Relaxed point defects in Na2LiGe3S4Se2 (P-1)

Each is one defect in a periodic cell, named by the atoms that it adds and removes. Nearby atoms may have rearranged, and its site needn't be the most stable one. Unless it was free, the lattice is the bulk crystal's, which may come from another functional.

Na in place of one Se atom (Ge18Li6Na13S24Se11, charge -1), relaxed in r2SCAN:
72
Lattice="-0.7456 -5.6322 -10.2447 -10.448 -7.9751 -0.0573 -10.7398 8.1786 -0.0742" pbc="T T T"
Na -11.531 2.48 -10.297
Na -15.097 -6.113 -10.214
Na -8.041 -5.523 -10.249
Ge -11.211 -3.343 -9.672
S -12.386 -11.167 -9.409
Se -10.33 -7.493 -9.393
S -15.997 -3.018 -9.376
S -8.999 -2.959 -9.375
Ge -18.1 -3.575 -9.318
Se -13.95 0.517 -9.274
Se -17.439 -7.586 -9.227
Ge -4.024 -3.72 -9.243
Li -12.816 -8.628 -8.799
Ge -11.468 -5.548 -8.472
Li -16.596 -0.743 -8.26
Ge -4.45 -5.863 -8.183
Ge -18.586 -5.717 -8.249
S -13.518 -6.25 -7.972
Li -9.676 -0.971 -8.046
S -6.502 -6.427 -7.791
S -10.21 1.755 -7.849
Se -8.582 -10.351 -7.732
Se -5.284 -2.389 -7.689
Se -12.281 -2.277 -7.676
Na -0.786 -3.984 -6.876
Na -14.796 -3.91 -6.915
Na -7.898 -3.892 -6.946
S -10.35 -5.358 -6.444
S -17.48 -5.252 -6.304
S -3.331 -5.401 -6.222
S -11.9 -9.398 -5.868
S -15.571 -1.316 -5.855
Ge -11.576 -3.57 -5.783
Ge -18.758 -3.418 -5.773
S -8.469 -1.296 -5.843
Ge -4.612 -3.578 -5.691
Na -12.579 -6.76 -5.342
Na -16.26 1.345 -5.198
Na -9.352 1.292 -5.093
Ge -10.174 -1.981 -4.658
Ge -3.123 -2.003 -4.595
Ge -17.258 -1.885 -4.629
S -13.251 -4.196 -4.517
S -6.312 -4.16 -4.476
S -10.003 3.989 -4.528
S -11.595 -0.286 -4.278
S -18.48 -0.013 -4.073
S -4.408 -0.188 -4.029
Na -13.946 -1.653 -3.483
Na -21.055 -1.39 -3.546
Na -7.083 -1.448 -3.357
Se -16.606 -3.076 -2.606
Se -9.563 -3.078 -2.613
Se -13.149 5.02 -2.614
S -11.675 -7.156 -2.531
S -15.29 0.906 -2.469
S -8.685 0.917 -2.404
Li -12.126 -4.596 -2.249
Ge -10.938 0.7 -2.206
Li -5.617 -4.552 -2.142
Ge -3.298 0.318 -2.088
Ge -17.39 0.418 -2.106
Li -8.649 3.263 -1.644
Ge -10.887 -1.594 -1.207
Se -7.827 -5.896 -1.082
Ge -17.887 -1.734 -1.073
Na -13.18 2.468 -1.101
S -12.867 -2.583 -0.974
Ge -3.715 -1.819 -1.014
Se -4.567 2.051 -1.04
S -9.516 5.693 -1.003
S -5.791 -2.414 -0.898

Na in place of one Se atom (Ge18Li6Na13S24Se11, charge +2, atomic moments summing to 0.6 μB), relaxed in r2SCAN:
72
Lattice="-0.7456 -5.6322 -10.2447 -10.448 -7.9751 -0.0573 -10.7398 8.1786 -0.0742" pbc="T T T"
Na -11.204 -13.524 -10.252
Na -14.892 -5.496 -10.307
Se -13.88 0.64 -9.56
S -16.187 -2.959 -9.451
S -9.09 -2.991 -9.5
S -12.414 -10.986 -9.37
Se -10.27 -7.564 -9.283
Ge -18.26 -3.575 -9.272
Ge -11.154 -3.598 -9.309
Se -17.368 -7.475 -9.24
Ge -4.025 -3.624 -9.175
Li -13.112 -8.632 -8.792
Li -9.677 -0.731 -8.35
Ge -4.424 -5.859 -8.305
Ge -11.51 -5.769 -8.281
Ge -18.64 -5.718 -8.212
Li -16.633 -0.791 -8.217
S -6.467 -6.448 -7.923
S -13.569 -6.324 -7.879
Se -12.413 -2.262 -7.772
S -10.261 1.759 -7.754
Se -8.727 -10.385 -7.629
Se -5.273 -2.323 -7.577
Na -7.888 -3.91 -6.978
Na -14.97 -3.887 -6.94
Na -0.815 -3.878 -6.898
S -10.41 -5.284 -6.337
S -17.509 -5.235 -6.28
S -3.356 -5.359 -6.235
S -15.647 -1.311 -5.868
S -8.569 -1.335 -5.922
Ge -11.734 -3.49 -5.783
Ge -18.808 -3.442 -5.714
Ge -4.69 -3.584 -5.585
S -12.004 -9.525 -5.468
Na -12.6 -6.764 -5.246
Na -5.627 -6.839 -5.189
Na -9.186 1.268 -5.14
Ge -10.223 -1.951 -4.682
Ge -17.318 -1.879 -4.61
S -6.397 -4.223 -4.453
S -13.381 -4.102 -4.526
S -9.996 3.924 -4.345
Ge -3.312 -1.93 -4.231
S -11.52 -0.127 -4.067
S -18.564 -0.023 -4.088
S -4.529 0.037 -4.095
Na -12.451 2.52 -4.091
Na -14.078 -1.546 -3.45
Na -7.027 -1.526 -3.502
Na -21 -1.358 -3.365
Se -9.564 -3.14 -2.661
Se -16.643 -3.077 -2.603
S -11.741 -6.998 -2.511
S -8.342 0.892 -2.493
S -15.378 0.98 -2.541
Li -12.263 -4.521 -2.201
Ge -3.384 0.521 -2.179
Ge -17.457 0.443 -2.144
Ge -10.401 0.352 -2.114
Li -8.824 3.404 -1.866
Li -16.161 3.258 -1.651
Ge -3.695 -1.768 -1.353
S -5.714 -2.45 -1.124
Ge -10.778 -1.798 -1.091
Ge -17.854 -1.693 -1.057
Se -11.727 2.107 -1.122
Se -7.977 -5.947 -1.048
S -12.869 -2.372 -0.968
Se -4.63 2.137 -0.939
S -9.494 5.735 -0.839
Na -7.066 0.107 -0.073

Na in place of one S atom (Ge18Li6Na13S23Se12, charge +1), relaxed in r2SCAN:
72
Lattice="-0.7456 -5.6322 -10.2447 -10.448 -7.9751 -0.0573 -10.7398 8.1786 -0.0742" pbc="T T T"
Na -11.456 2.536 -10.273
S -12.454 -11.071 -9.46
S -9.126 -3.075 -9.43
S -16.097 -2.943 -9.438
Se -17.298 -7.413 -9.266
Se -10.244 -7.439 -9.313
Ge -11.192 -3.777 -9.268
Ge -4.097 -3.709 -9.267
Ge -18.175 -3.531 -9.341
Se -13.995 0.545 -9.323
Na -13.712 -8.499 -8.403
Li -9.656 -0.793 -8.393
Li -16.673 -0.679 -8.337
Li -11.002 -9.651 -8.188
Ge -11.865 -5.894 -8.175
Ge -4.495 -5.861 -8.223
Ge -18.576 -5.659 -8.248
S -6.572 -6.357 -7.878
Se -12.454 -2.304 -7.791
S -10.19 1.754 -7.831
Se -8.572 -10.304 -7.666
Se -5.428 -2.398 -7.748
Na -7.986 -3.918 -6.949
Na -15.053 -3.638 -6.872
Na -11.618 3.911 -6.705
S -10.481 -5.249 -6.372
S -17.474 -5.189 -6.297
S -3.444 -5.39 -6.241
S -11.954 -9.299 -5.934
S -8.606 -1.317 -5.9
S -15.683 -1.145 -5.89
Ge -11.761 -3.458 -5.793
Ge -4.695 -3.535 -5.726
Ge -18.773 -3.393 -5.703
Na -5.773 -6.725 -5.188
Na -9.25 1.322 -5.174
Na -12.414 -6.681 -5.014
Ge -10.295 -1.89 -4.674
Ge -3.197 -1.96 -4.633
Ge -17.317 -1.785 -4.619
S -13.427 -4.101 -4.538
S -6.376 -4.075 -4.486
S -10.007 3.971 -4.45
S -4.396 -0.095 -4.095
S -18.661 -0.009 -4.067
S -11.538 -0.046 -4.113
Na -14.057 -1.42 -3.499
Na -21.101 -1.469 -3.391
Na -7.052 -1.505 -3.445
Se -9.702 -3.127 -2.651
S -15.481 1.1 -2.653
Se -2.522 -3.167 -2.644
Se -16.562 -2.962 -2.637
S -8.328 0.931 -2.545
S -11.687 -7.158 -2.439
Ge -10.409 0.433 -2.178
Ge -17.507 0.507 -2.156
Li -12.372 -4.561 -2.075
Li -5.364 -4.612 -2.148
Ge -3.329 0.309 -2.094
Li -8.917 3.307 -1.653
Se -11.608 2.232 -1.16
Ge -3.78 -1.839 -1.064
Ge -10.795 -1.688 -1.079
Ge -17.819 -1.648 -1.077
Se -4.551 2.127 -1.1
Se -7.995 -5.888 -1.038
S -5.849 -2.424 -0.943
S -12.926 -2.127 -0.861
S -9.43 5.688 -0.849
Na -14.04 0.495 -0.381
Na -7.111 0.115 -0.068

Na in place of one S atom (Ge18Li6Na13S23Se12, charge +3), relaxed in r2SCAN:
72
Lattice="-0.7456 -5.6322 -10.2447 -10.448 -7.9751 -0.0573 -10.7398 8.1786 -0.0742" pbc="T T T"
Na -14.904 -5.571 -10.315
S -9.167 -3.084 -9.51
S -12.404 -11.09 -9.401
Ge -4.021 -3.739 -9.383
S -16.121 -3.012 -9.427
Se -10.325 -7.606 -9.343
Se -17.294 -7.449 -9.288
Ge -11.236 -3.701 -9.337
Ge -18.208 -3.585 -9.31
Se -14.056 0.403 -9.148
Li -13.199 -8.708 -8.987
Li -9.707 -0.77 -8.415
Ge -11.593 -5.856 -8.292
Ge -4.457 -5.867 -8.252
Li -16.492 -0.8 -8.321
Ge -18.594 -5.727 -8.233
Se -5.28 -2.336 -7.868
S -10.217 1.702 -7.876
S -13.621 -6.495 -7.847
Se -12.462 -2.378 -7.766
Se -8.758 -10.416 -7.693
S -6.554 -6.205 -7.741
Na -7.951 -3.751 -7.094
Na -11.495 4.02 -7.049
Na -15.006 -3.923 -6.917
Na -8.624 -7.618 -6.673
S -10.463 -5.394 -6.338
S -3.271 -5.439 -6.349
S -17.561 -5.241 -6.255
Ge -4.349 -3.51 -6.063
S -15.702 -1.257 -5.901
S -8.586 -1.322 -5.923
Ge -11.746 -3.53 -5.763
Ge -18.854 -3.423 -5.738
Na -12.816 -6.729 -5.189
Na -9.396 1.34 -5.196
Na -16.175 1.406 -5.125
Ge -10.251 -1.947 -4.697
Ge -17.341 -1.889 -4.632
S -10.183 4.055 -4.551
S -13.411 -4.133 -4.519
S -5.841 -3.739 -4.336
S -11.574 -0.152 -4.145
S -18.637 -0.061 -4.074
Ge -3.925 -2.44 -4.041
S -4.498 -0.282 -3.947
Na -14.093 -1.507 -3.502
Na -7.17 -1.371 -3.411
Na -21.1 -1.566 -3.21
Se -9.559 -3.167 -2.709
S -11.702 -7.274 -2.613
Se -16.645 -3.069 -2.637
S -8.436 0.969 -2.559
S -15.426 0.972 -2.518
Se -13.302 4.823 -2.451
Li -12.342 -4.646 -2.241
Ge -10.482 0.362 -2.2
Ge -17.489 0.443 -2.121
Ge -3.298 0.193 -2.039
Li -8.917 3.356 -1.805
Li -15.86 3.318 -1.573
Ge -10.808 -1.811 -1.189
Se -4.51 2.061 -1.17
Se -7.962 -5.921 -1.054
S -12.887 -2.429 -1.056
Ge -17.855 -1.717 -1.068
Se -11.797 2.044 -1.11
S -5.868 -2.436 -0.851
Ge -3.782 -1.902 -0.87
S -9.473 5.648 -0.797
Na -10.285 -7.86 -0.107
Na -7.145 0.098 -0.094

Na in place of one S atom (Ge18Li6Na13S23Se12, charge -1), relaxed in r2SCAN:
72
Lattice="-0.7456 -5.6322 -10.2447 -10.448 -7.9751 -0.0573 -10.7398 8.1786 -0.0742" pbc="T T T"
Na -7.653 -5.525 -10.283
S -9.039 -3.077 -9.48
S -16.124 -3.021 -9.502
S -12.453 -11.053 -9.43
Ge -11.111 -3.674 -9.35
Se -14.008 0.723 -9.419
Se -17.352 -7.577 -9.306
Se -10.243 -7.588 -9.325
Ge -18.198 -3.595 -9.347
Ge -4.122 -3.584 -9.136
Li -5.825 -8.689 -8.72
Ge -18.58 -5.762 -8.319
Ge -11.504 -5.829 -8.3
Li -9.555 -0.833 -8.345
Ge -4.442 -5.758 -8.144
Li -13 -9.012 -7.995
S -13.555 -6.379 -7.861
S -10.189 1.676 -7.865
S -6.518 -6.349 -7.798
Se -19.494 -2.306 -7.794
Se -12.364 -2.292 -7.831
Se -5.168 -2.237 -7.451
Na -14.918 -3.809 -7.057
Na -7.713 -3.904 -6.908
Na -11.607 4.137 -6.904
S -10.378 -5.286 -6.373
S -17.441 -5.242 -6.341
S -3.308 -5.448 -6.194
S -15.607 -1.25 -5.961
S -8.554 -1.388 -5.884
S -11.857 -9.482 -5.835
Ge -11.744 -3.525 -5.817
Ge -18.768 -3.426 -5.775
Ge -4.451 -3.535 -5.476
Na -12.407 -6.81 -5.212
Na -9.298 1.266 -5.238
Na -16.31 1.386 -5.233
Ge -10.248 -1.988 -4.672
Ge -17.268 -1.832 -4.721
S -13.425 -4.158 -4.61
S -6.239 -4.215 -4.389
S -9.929 3.886 -4.438
Ge -3.116 -1.826 -4.35
S -11.476 -0.128 -4.122
S -18.578 -0.049 -4.123
Na -5.88 2.163 -3.67
Na -21.187 -1.464 -3.463
Na -14.017 -1.503 -3.536
Na -7.061 -1.782 -3.331
Se -9.578 -3.208 -2.682
Se -16.551 -3.021 -2.71
Ge -3.698 0.371 -2.685
S -11.917 -7.24 -2.554
S -8.246 0.817 -2.563
S -15.394 0.92 -2.54
Se -13.242 4.855 -2.508
Ge -10.345 0.293 -2.173
Ge -17.463 0.41 -2.178
Li -5.073 -4.589 -2.087
Li -9.085 3.354 -1.945
Li -12.513 -4.941 -1.673
Ge -3.795 -1.669 -1.229
Se -11.547 2.133 -1.211
Se -8.015 -6.045 -1.053
Ge -10.788 -1.851 -1.118
Ge -17.871 -1.744 -1.124
S -12.876 -2.353 -1.046
S -5.837 -2.461 -0.879
S -9.491 5.639 -0.936
Se -4.646 2.21 -0.831
Na -14.144 0.05 -0.089
Na -0.187 -0.003 -0.041

Na in place of one S atom (Ge18Li6Na13S23Se12, charge -3), relaxed in r2SCAN:
72
Lattice="-0.7456 -5.6322 -10.2447 -10.448 -7.9751 -0.0573 -10.7398 8.1786 -0.0742" pbc="T T T"
S -16.163 -2.745 -9.59
Se -14.13 0.613 -9.463
Ge -18.182 -3.565 -9.355
S -9.057 -3.131 -9.447
S -12.318 -11.307 -9.275
Se -9.913 -7.36 -9.262
Ge -11.113 -3.832 -9.288
Ge -4.078 -3.52 -9.198
Se -16.252 -6.887 -8.932
Li -5.995 -8.591 -8.845
Li -11.892 -9.102 -8.584
Li -9.781 -0.955 -8.436
Ge -4.516 -5.783 -8.329
Ge -18.112 -5.717 -8.247
Ge -11.71 -5.99 -8.148
S -9.747 1.531 -8.068
S -6.601 -6.28 -7.918
Se -12.322 -2.256 -7.857
Se -8.843 -10.478 -7.79
Se -5.314 -2.434 -7.446
Na -14.453 -7.8 -7.054
Na -15.158 -3.561 -7.075
Na -11.549 3.888 -6.976
Na -7.852 -3.927 -6.932
S -3.401 -5.601 -6.335
S -10.365 -5.182 -6.344
S -17.464 -5.041 -6.162
S -11.932 -9.26 -5.99
S -8.659 -1.428 -5.865
S -15.851 -1.212 -5.898
Ge -11.786 -3.482 -5.842
Ge -18.95 -3.358 -5.795
Ge -4.544 -3.756 -5.614
Na -9.243 1.264 -5.316
Na -5.781 -6.859 -5.112
Na -12.158 -6.673 -4.87
S -13.553 -4.221 -4.841
Ge -3.109 -2.101 -4.655
Ge -10.329 -1.988 -4.605
Ge -17.527 -1.813 -4.644
S -10.204 3.868 -4.593
S -6.252 -4.265 -4.373
S -4.523 -0.411 -4.371
S -11.577 -0.165 -4.026
S -18.755 -0.037 -3.979
Na -6.988 -1.637 -3.532
Na -10.497 -9.606 -3.411
Na -14.351 -1.711 -3.441
Se -16.917 -3.174 -2.779
S -8.308 0.974 -2.679
Se -9.626 -3.192 -2.62
Se -2.528 -3.082 -2.581
S -15.551 0.757 -2.564
S -12.053 -7.103 -2.311
Ge -3.907 0.842 -2.283
Li -9.057 3.542 -2.306
Ge -10.338 0.406 -2.184
Li -5.475 -4.819 -1.894
Ge -17.572 0.051 -1.938
Li -12.221 -4.824 -1.363
Ge -3.926 -1.516 -1.275
Se -11.579 2.155 -1.165
S -9.814 5.544 -1.09
Se -7.978 -6.071 -1.039
S -5.956 -2.395 -1.015
Ge -10.531 -1.68 -0.973
Se -14.821 -4.812 -0.744
Ge -18.057 -2.182 -0.687
S -12.541 -2.21 -0.385
Na -14.03 0.542 -0.331
Na -6.98 0.195 -0.188
Na -10.802 7.978 -0.142

Na in place of one S atom (Ge18Li6Na13S23Se12, charge +2, atomic moments summing to 0.6 μB), relaxed in r2SCAN:
72
Lattice="-0.7456 -5.6322 -10.2447 -10.448 -7.9751 -0.0573 -10.7398 8.1786 -0.0742" pbc="T T T"
Na -11.466 2.519 -10.263
S -9.142 -3.051 -9.455
S -12.449 -11.089 -9.438
S -16.098 -2.94 -9.447
Se -10.176 -7.456 -9.342
Se -17.286 -7.404 -9.266
Ge -4.097 -3.725 -9.259
Ge -11.227 -3.577 -9.345
Ge -18.177 -3.524 -9.345
Se -14.007 0.528 -9.315
Na -13.684 -8.599 -8.382
Li -9.624 -0.683 -8.379
Ge -11.61 -5.828 -8.25
Li -16.694 -0.676 -8.343
Li -10.981 -9.68 -8.156
Ge -4.5 -5.873 -8.215
Ge -18.566 -5.649 -8.246
S -6.588 -6.346 -7.89
Se -12.493 -2.299 -7.784
S -10.181 1.759 -7.826
Se -8.562 -10.298 -7.66
Se -5.438 -2.415 -7.746
Na -7.943 -3.925 -6.917
Na -15.117 -3.627 -6.873
Na -11.636 3.899 -6.711
S -10.467 -5.267 -6.348
S -17.475 -5.187 -6.288
S -3.459 -5.405 -6.231
S -11.985 -9.266 -5.951
S -8.608 -1.322 -5.911
S -15.689 -1.135 -5.886
Ge -11.767 -3.455 -5.773
Ge -4.705 -3.548 -5.72
Ge -18.774 -3.39 -5.698
Na -5.796 -6.727 -5.189
Na -9.245 1.333 -5.183
Na -12.428 -6.695 -4.968
Ge -10.281 -1.886 -4.67
S -13.435 -4.111 -4.552
Ge -3.214 -1.959 -4.634
Ge -17.323 -1.781 -4.616
S -6.386 -4.08 -4.477
S -10.015 3.979 -4.446
S -11.537 -0.051 -4.113
S -4.407 -0.097 -4.081
S -18.679 -0.018 -4.064
Na -7.018 -1.509 -3.456
Na -14.092 -1.405 -3.49
Na -21.119 -1.468 -3.377
Se -9.7 -3.14 -2.655
S -15.497 1.091 -2.657
Se -2.53 -3.172 -2.649
Se -16.576 -2.971 -2.636
S -8.325 0.944 -2.543
S -11.69 -7.166 -2.417
Ge -10.394 0.423 -2.189
Ge -17.525 0.506 -2.158
Li -5.378 -4.626 -2.143
Ge -3.332 0.294 -2.081
Li -12.36 -4.607 -2.016
Li -8.871 3.371 -1.82
Se -11.672 2.194 -1.172
Ge -3.785 -1.855 -1.057
Ge -10.795 -1.696 -1.096
Ge -17.821 -1.648 -1.073
Se -4.539 2.129 -1.096
Se -8.004 -5.89 -1.034
S -5.859 -2.429 -0.942
S -12.909 -2.127 -0.805
S -9.423 5.658 -0.824
Na -14.171 0.431 -0.355
Na -7.002 0.129 -0.128

Li in place of one Ge atom (Ge17Li7Na12S24Se12, charge +1), relaxed in r2SCAN:
72
Lattice="-0.7456 -5.6322 -10.2447 -10.448 -7.9751 -0.0573 -10.7398 8.1786 -0.0742" pbc="T T T"
S -16.127 -3 -9.504
Se -13.958 0.582 -9.53
Ge -18.203 -3.604 -9.368
S -9.103 -3.176 -9.355
S -12.292 -11.092 -9.264
Se -10.224 -7.575 -9.298
Se -17.28 -7.539 -9.31
Ge -11.191 -3.701 -9.271
Ge -3.922 -3.715 -9.175
Li -12.849 -8.696 -9.053
Li -16.677 -0.716 -8.459
Li -9.56 -0.832 -8.401
Ge -18.557 -5.757 -8.307
Ge -11.498 -5.866 -8.184
Ge -4.409 -5.903 -8.243
S -6.49 -6.368 -7.872
S -10.168 1.655 -7.877
Se -12.426 -2.321 -7.762
Se -8.717 -10.434 -7.746
S -13.529 -6.616 -7.734
Se -5.13 -2.438 -7.467
Na -14.972 -3.855 -6.918
Na -7.811 -3.949 -6.859
Na -11.538 3.956 -6.876
S -17.479 -5.258 -6.35
S -14.025 2.515 -6.332
S -10.416 -5.33 -6.246
Li -14.677 -8.373 -6.132
S -15.639 -1.257 -5.961
S -8.454 -1.322 -5.918
Ge -18.755 -3.423 -5.824
Ge -11.653 -3.431 -5.754
Ge -4.418 -3.803 -5.596
Na -5.657 -6.849 -5.164
Na -9.23 1.32 -5.212
Na -12.668 -6.492 -5.024
S -2.79 -2.499 -4.698
Ge -17.28 -1.878 -4.699
Ge -10.127 -1.889 -4.673
S -13.335 -3.945 -4.495
S -10.005 4.016 -4.519
S -6.108 -4.169 -4.337
S -18.602 -0.093 -4.111
S -11.446 -0.083 -4.127
S -4.799 0.633 -4.031
Na -14.036 -1.396 -3.534
Na -6.834 -1.4 -3.496
Na -21.085 -1.499 -3.282
Se -16.606 -3.111 -2.71
Se -9.447 -3.096 -2.683
Se -13.244 4.865 -2.718
S -11.79 -7.209 -2.562
S -15.413 0.918 -2.555
S -8.317 1.005 -2.549
Ge -3.503 0.408 -2.283
Li -12.386 -4.622 -2.162
Ge -17.475 0.379 -2.172
Ge -10.362 0.427 -2.176
Li -8.854 3.465 -2.185
Li -5.302 -4.776 -1.891
Ge -3.835 -1.767 -1.227
Ge -10.68 -1.737 -1.155
Se -7.98 -6.009 -1.1
Ge -17.814 -1.78 -1.118
Se -11.714 2.072 -1.068
S -5.866 -2.437 -0.96
S -12.773 -2.336 -1.023
Se -4.457 2.195 -0.91
S -9.43 5.569 -0.858
Na -14.15 0.098 -0.095
Na -7.026 0.101 -0.087
Na -10.742 8.171 -0.077

Li in place of one Ge atom (Ge17Li7Na12S24Se12, charge +3), relaxed in r2SCAN:
72
Lattice="-0.7456 -5.6322 -10.2447 -10.448 -7.9751 -0.0573 -10.7398 8.1786 -0.0742" pbc="T T T"
Na -14.898 -5.443 -10.306
Na -7.863 -5.432 -10.262
Na -11.517 2.349 -10.276
S -12.446 -11.219 -9.782
Ge -4.084 -3.797 -9.513
Se -13.906 0.405 -9.496
Se -17.381 -7.548 -9.386
Ge -18.247 -3.603 -9.369
S -16.168 -2.942 -9.448
S -9.138 -2.99 -9.306
Se -10.226 -7.542 -9.152
Ge -11.194 -3.616 -9.134
Li -13.168 -8.794 -8.65
Ge -4.394 -5.944 -8.397
Ge -18.594 -5.773 -8.331
Ge -11.522 -5.803 -8.177
Li -9.465 -0.814 -8.156
Li -16.597 -0.836 -8.094
S -13.604 -6.331 -7.865
S -10.192 1.596 -7.881
Se -8.691 -10.387 -7.759
S -6.393 -6.466 -7.748
Se -5.179 -2.493 -7.745
Se -12.476 -2.494 -7.389
Na -11.326 4.082 -7.195
Na -15.055 -3.996 -7
Na -7.896 -4.022 -6.999
S -3.036 -5.489 -6.579
S -17.527 -5.28 -6.378
Ge -3.629 -3.34 -6.16
S -10.433 -5.519 -6.148
S -12.446 -9.888 -6.026
Ge -18.782 -3.447 -5.842
S -15.504 -1.433 -5.832
S -8.629 -1.57 -5.725
Na -12.692 -7.108 -5.515
Ge -11.671 -3.76 -5.479
Na -15.966 1.285 -5.258
Na -9.341 1.252 -5.191
Ge -17.308 -1.89 -4.706
S -10.046 3.913 -4.606
S -4.972 0.651 -4.532
Ge -10.278 -2.021 -4.389
Li -3.582 -1.27 -4.178
S -18.533 -0.005 -4.238
S -4.715 -3.452 -4.13
S -11.566 -0.185 -3.967
S -13.144 -4.527 -3.796
Na -21.11 -1.619 -3.658
Na -6.962 -1.089 -3.492
Na -14.122 -1.551 -3.272
Ge -14.323 -6.461 -2.986
Se -13.729 4.401 -2.793
Se -16.71 -3.094 -2.708
S -15.421 0.947 -2.547
S -8.44 1.073 -2.475
Se -9.473 -3.071 -2.4
Li -8.969 3.531 -2.273
S -2.363 -0.111 -2.247
Ge -17.508 0.407 -2.232
Ge -10.465 0.469 -2.038
Li -11.87 -4.319 -1.664
Li -15.871 3.204 -1.534
S -5.693 -1.943 -1.163
Ge -3.573 -1.872 -1.249
Ge -17.947 -1.732 -1.171
Se -7.955 -5.947 -1.139
S -9.584 5.659 -1.061
Se -4.91 2.379 -0.987
Ge -10.745 -1.657 -0.921
Se -11.777 2.161 -0.918
S -12.825 -2.277 -0.804

Li in place of one Ge atom (Ge17Li7Na12S24Se12, charge -1), relaxed in r2SCAN:
72
Lattice="-0.7456 -5.6322 -10.2447 -10.448 -7.9751 -0.0573 -10.7398 8.1786 -0.0742" pbc="T T T"
S -12.384 -11.133 -9.586
S -16.114 -2.989 -9.484
Ge -4.03 -3.718 -9.399
Ge -18.192 -3.564 -9.357
S -9.02 -3.069 -9.396
Se -10.239 -7.586 -9.26
Se -17.316 -7.476 -9.339
Ge -11.09 -3.675 -9.275
Se -14.007 0.527 -9.242
Li -16.65 -0.591 -8.576
Li -13.209 -8.915 -8.431
Ge -18.558 -5.707 -8.289
Li -9.595 -0.817 -8.301
Ge -11.492 -5.823 -8.226
Ge -4.428 -5.824 -8.249
S -13.571 -6.352 -7.892
Se -5.241 -2.328 -7.885
S -10.169 1.699 -7.864
S -6.501 -6.283 -7.753
Se -8.681 -10.386 -7.725
Se -12.339 -2.327 -7.726
Na -0.74 -4.015 -6.984
Na -14.937 -3.823 -6.951
Na -7.721 -3.841 -6.898
S -3.175 -5.4 -6.413
S -10.426 -5.387 -6.252
S -17.462 -5.233 -6.329
Ge -4.05 -3.328 -6.059
S -8.559 -1.356 -5.862
S -15.598 -1.188 -5.92
Ge -18.731 -3.394 -5.793
S -2.322 -1.977 -5.836
Ge -11.705 -3.558 -5.718
Na -12.954 -6.921 -5.224
Na -9.267 1.307 -5.178
Na -5.452 -6.606 -5.115
Ge -17.269 -1.795 -4.697
Ge -10.228 -1.972 -4.626
S -13.393 -4.131 -4.506
S -5.565 -3.675 -4.514
S -9.983 3.98 -4.534
S -11.509 -0.15 -4.066
S -18.585 -0.002 -4.143
Li -3.769 -1.99 -3.906
S -4.782 0.136 -3.95
Na -14.048 -1.529 -3.464
Na -6.962 -1.473 -3.388
Na -11.007 6.34 -3.363
Se -16.624 -3.038 -2.702
S -11.836 -7.273 -2.639
Se -9.512 -3.151 -2.63
S -8.358 0.91 -2.506
S -15.427 0.974 -2.541
Se -13.269 4.781 -2.321
Ge -3.521 0.283 -2.178
Ge -17.503 0.441 -2.181
Ge -10.402 0.321 -2.106
Li -9.006 3.398 -2.084
Li -12.368 -4.786 -2.012
Li -15.554 3.563 -1.993
Ge -10.771 -1.832 -1.061
Ge -17.873 -1.716 -1.136
Se -11.621 2.104 -1.079
Se -4.564 2.175 -1.106
Se -8.031 -6.006 -1.05
Ge -3.749 -1.876 -1.003
S -12.851 -2.414 -0.94
S -9.487 5.625 -0.928
S -5.859 -2.452 -0.799
Na -0.074 -0.07 -0.072
Na -14.108 0.14 -0.098
Na -7.016 0.081 -0.045

Li in place of one Ge atom (Ge17Li7Na12S24Se12, charge -3), relaxed in r2SCAN:
72
Lattice="-0.7456 -5.6322 -10.2447 -10.448 -7.9751 -0.0573 -10.7398 8.1786 -0.0742" pbc="T T T"
Na -0.944 -5.689 -10.2
S -9.048 -3.088 -9.453
S -16.062 -2.999 -9.457
S -12.474 -11.016 -9.389
Ge -18.145 -3.526 -9.397
Se -17.351 -7.498 -9.319
Se -10.232 -7.495 -9.32
Ge -11.128 -3.657 -9.324
Ge -4.122 -3.691 -9.228
Se -13.777 0.619 -9.017
Li -6.242 -8.617 -8.783
Li -9.62 -0.784 -8.371
Ge -11.546 -5.801 -8.261
Ge -18.564 -5.666 -8.329
Ge -4.364 -5.866 -8.158
Li -13.163 -8.927 -8.078
S -13.618 -6.308 -7.869
S -10.178 1.767 -7.883
Se -8.67 -10.379 -7.758
S -6.488 -6.303 -7.775
Se -12.345 -2.264 -7.793
Se -5.319 -2.28 -7.676
Na -7.847 -3.902 -6.956
Na -14.945 -3.774 -6.97
Na -0.883 -3.923 -6.83
S -17.453 -5.225 -6.363
S -10.438 -5.312 -6.314
S -3.37 -5.261 -6.158
S -12.027 -9.328 -5.888
S -8.583 -1.301 -5.934
S -15.588 -1.213 -5.869
Ge -11.722 -3.483 -5.776
Ge -18.731 -3.391 -5.825
Ge -4.666 -3.462 -5.648
Na -9.268 1.343 -5.225
Na -5.591 -6.745 -5.146
Na -12.703 -6.729 -5.044
Ge -10.231 -1.912 -4.673
Ge -17.26 -1.844 -4.678
S -13.403 -4.061 -4.561
S -6.386 -4.122 -4.473
Ge -3.211 -1.954 -4.475
S -9.966 4.005 -4.535
S -18.601 -0.064 -4.124
S -11.517 -0.082 -4.124
S -4.449 -0.142 -3.935
Na -14.054 -1.504 -3.474
Na -10.515 -9.607 -3.378
Na -6.883 -1.579 -3.227
Se -16.653 -3.103 -2.674
Se -9.515 -3.073 -2.679
Se -13.245 4.928 -2.744
S -8.348 0.96 -2.566
S -11.68 -7.149 -2.494
S -15.434 0.927 -2.539
Ge -17.503 0.412 -2.173
Ge -10.4 0.387 -2.168
Li -5.268 -4.326 -2.15
Li -8.982 3.423 -2.104
Ge -3.267 -0.009 -1.817
Li -12.421 -4.888 -1.685
Se -8.004 -6.005 -1.076
Ge -10.774 -1.765 -1.115
Ge -17.886 -1.742 -1.123
Se -11.64 2.173 -1.144
S -12.85 -2.339 -1.003
Se -4.514 2.175 -1.038
S -9.502 5.613 -0.905
S -6.072 -2.539 -0.795
Li -3.775 -2.289 -0.726
Na -6.85 -0.001 -0.11
Na -14.135 0.133 -0.094
